Relaxed surfaces of YWN3 (C2/c)

Miller indices refer to the conventional cell with roughly a = 10.9 Å, b = 9.4 Å, c = 6.2 Å, beta = 109.9°. A slab's termination, or an adsorbate's site, needn't be the most stable one. Unless it was free, the lattice is the bulk crystal's, which may come from another functional.

A (110) slab (24 N, 8 W and 8 Y atoms), relaxed in r2SCAN:
40
Lattice="6.2368 0 0 1.9902 6.982 0 0 0 29.2005" pbc="T T F"
N 0.49 0.976 7.812
N 6.748 3.959 8.444
Y 7.895 5.969 8.399
W 0.729 2.24 9.04
N 6.086 6.572 9.427
N 2.394 2.088 10.04
Y 5.24 4.631 10.182
N 3 5.604 10.209
W 3.958 1.122 10.409
N 5.59 2.192 10.389
W 2.527 5.279 11.914
N 7.059 4.33 12.012
N 3.562 0.604 12.074
Y 1.499 1.804 12.377
N 4.047 4.278 12.395
N 2.445 6.807 12.943
W 5.692 4.191 13.356
Y 4.673 0.613 14.042
N 5.925 2.537 13.974
N 2.516 1.516 14.52
N 5.711 5.466 14.681
N 2.302 4.445 15.227
Y 3.554 6.369 15.159
W 2.535 2.791 15.844
N 5.782 0.175 16.258
N 4.18 2.704 16.805
Y 6.728 5.178 16.823
N 4.665 6.378 17.126
N 1.168 2.652 17.188
W 5.7 1.703 17.286
N 2.636 4.79 18.811
W 4.269 5.86 18.792
N 5.227 1.378 18.992
Y 2.987 2.351 19.018
N 5.833 4.894 19.161
N 2.141 0.41 19.773
W 7.498 4.742 20.16
Y 0.332 1.013 20.802
N 1.478 3.023 20.757
N 7.737 6.006 21.388

A (110) slab (24 N, 8 W and 8 Y atoms), relaxed in r2SCAN with the first 22 atoms held:
40
Lattice="6.2368 0 0 1.9902 6.982 0 0 0 30.9666" pbc="T T F"
N 2.604 1.543 12.014
N 5.623 5.439 11.992
Y 3.549 6.407 12.624
N 2.421 4.425 12.76
W 2.606 2.773 13.397
N 5.722 0.13 13.541
Y 6.668 5.087 14.051
N 1.071 2.692 14.482
N 4.189 2.68 14.494
N 4.678 6.425 14.611
W 5.725 1.605 14.659
W 4.493 5.918 16.307
N 5.539 1.097 16.356
N 2.91 4.831 16.485
N 6.028 4.843 16.472
Y 3.549 2.436 16.916
N 2.505 0.41 17.426
W 1.374 4.75 17.57
N 1.559 3.098 18.207
Y 0.431 1.116 18.342
N 4.594 2.084 18.975
N 7.613 5.979 18.953
N 0.773 0.229 8.21
W 2.489 5.836 9.299
N 7.123 4.651 9.378
N 4.051 4.82 9.458
Y 1.181 1.84 9.8
W 5.582 4.404 10.416
N 5.57 2.599 10.762
N 2.404 6.923 10.782
Y 4.678 0.624 11.582
Y 5.539 6.899 19.385
N 1.576 0.6 20.185
N 4.648 4.924 20.205
W 4.635 3.118 20.55
Y 2.799 5.683 21.166
N 6.166 2.702 21.509
N 3.095 2.872 21.589
W 1.491 1.687 21.667
N 1.217 0.312 22.756

A (010) slab (36 N, 12 W and 12 Y atoms), relaxed in r2SCAN:
60
Lattice="6.2368 0 0 -2.2563 10.2493 0 0 0 29.6829" pbc="T T F"
N 2.116 3.844 7.876
N -1.254 6.405 7.876
Y 0.431 5.125 8.717
N 2.8 1.227 9.149
N -1.938 9.022 9.149
W 2.74 3.052 9.319
W 4.358 7.197 9.319
Y 4.678 0 9.403
N 4.529 3.76 9.909
N 2.57 6.489 9.909
N 1.302 3.629 10.479
N -0.44 6.62 10.479
Y 1.559 0 10.796
W -0.406 2.988 11.045
W 1.268 7.261 11.045
N 5.716 1.124 11.059
N 1.383 9.125 11.059
Y 3.549 5.125 12.062
N 2.655 1.298 12.418
N -1.793 8.951 12.418
N -0.794 3.697 12.635
N 1.657 6.552 12.635
Y 4.678 0 12.906
N 2.5 3.978 13.789
N 4.599 6.272 13.789
W 2.502 2.126 13.981
Y 0.431 5.125 14.006
W -1.64 8.123 13.981
N 4.047 1.452 14.817
N 3.052 8.798 14.817
N 0.928 1.452 14.865
N -0.066 8.798 14.865
W 5.62 2.126 15.701
Y 3.549 5.125 15.677
W 1.478 8.123 15.701
N -0.619 3.978 15.894
N 1.481 6.272 15.894
Y 1.559 0 16.777
N 2.324 3.697 17.048
N 4.775 6.552 17.048
N 5.773 1.298 17.265
N 1.325 8.951 17.265
Y 0.431 5.125 17.621
N 2.597 1.124 18.624
W 2.712 2.988 18.638
W 4.387 7.261 18.638
N -1.735 9.125 18.624
Y 4.678 0 18.887
N 4.421 3.629 19.204
N 2.678 6.62 19.204
N 1.411 3.76 19.774
N -0.549 6.489 19.774
Y 1.559 0 20.28
W -0.378 3.052 20.363
W 1.24 7.197 20.363
N 5.918 1.227 20.534
N 1.181 9.022 20.534
Y 3.549 5.125 20.966
N 5.234 3.844 21.806
N 1.865 6.405 21.806

A (22-1) slab (48 N, 16 W and 16 Y atoms), relaxed in r2SCAN:
80
Lattice="7.2601 0 0 -2.3537 12.3737 0 0 0 28.1526" pbc="T T F"
N 1.216 3.225 7.815
N 4.696 4.013 7.924
N 1.574 9.401 8.392
N -0.616 6.287 8.519
N 3.06 0.819 8.587
N 4.563 9.306 8.644
Y 1.331 5.205 8.883
Y -0.566 8.488 8.932
W 5.007 5.408 8.953
N 3.279 6.632 9.011
W 1.586 2.055 9.061
W 1.153 11.342 9.058
W 3.06 8.503 9.223
Y 5.018 2.329 9.47
N -0.049 1.277 9.614
Y 4.747 11.387 9.618
N -0.315 10.77 9.94
N 2.503 11.552 10.172
N 2.057 3.384 10.371
N 5.375 4.432 10.459
N -0.826 8.301 11.138
N 2.92 8.77 11.137
N 1.165 6.025 11.629
N 5.04 1.775 11.851
N 4.83 11.154 11.882
N 2.273 0.532 11.994
W 1.678 4.237 12.031
Y 0.08 1.138 12.184
Y -0.275 10.442 12.258
W -0.249 7.164 12.374
W 3.36 10.16 12.387
Y 5.358 3.962 12.64
W 3.837 0.738 12.807
Y 3.351 6.944 12.836
N 0.418 3.276 12.978
N 3.168 4.506 12.975
N 5.568 6.277 13.076
N 1.972 11.298 13.162
N 0.387 8.439 13.616
N 3.919 9.108 13.705
N -0.079 0.81 14.448
N 3.454 1.479 14.537
N -0.485 10.993 14.99
N 5.533 3.64 15.076
N 0.673 5.411 15.178
N 3.423 6.641 15.175
Y 0.49 2.974 15.317
W 0.003 9.179 15.346
Y 5.742 5.956 15.513
W 4.089 2.753 15.778
W -1.873 12.131 15.766
Y 1.762 11.849 15.895
Y 3.761 8.78 15.969
W 2.163 5.68 16.122
N 1.567 9.385 16.159
N -1.2 8.143 16.302
N 3.917 11.137 16.271
N 2.676 3.892 16.523
N 0.921 1.148 17.016
N 4.667 1.616 17.014
N 5.726 5.485 17.694
N 1.784 6.533 17.782
N -1.016 10.739 17.981
N 1.802 11.521 18.213
N 3.889 8.64 18.539
Y 4 10.904 18.534
Y -1.178 7.589 18.682
W 0.781 1.414 18.93
N 0.561 3.285 19.141
W 2.255 7.862 19.091
W 0.334 10.949 19.095
Y 4.406 1.43 19.221
W 6.094 4.509 19.199
Y 2.51 4.713 19.27
N 6.538 0.611 19.508
N 4.457 3.631 19.634
N 0.781 9.099 19.566
N 2.267 0.516 19.76
N -0.855 5.905 20.229
N 2.625 6.693 20.337
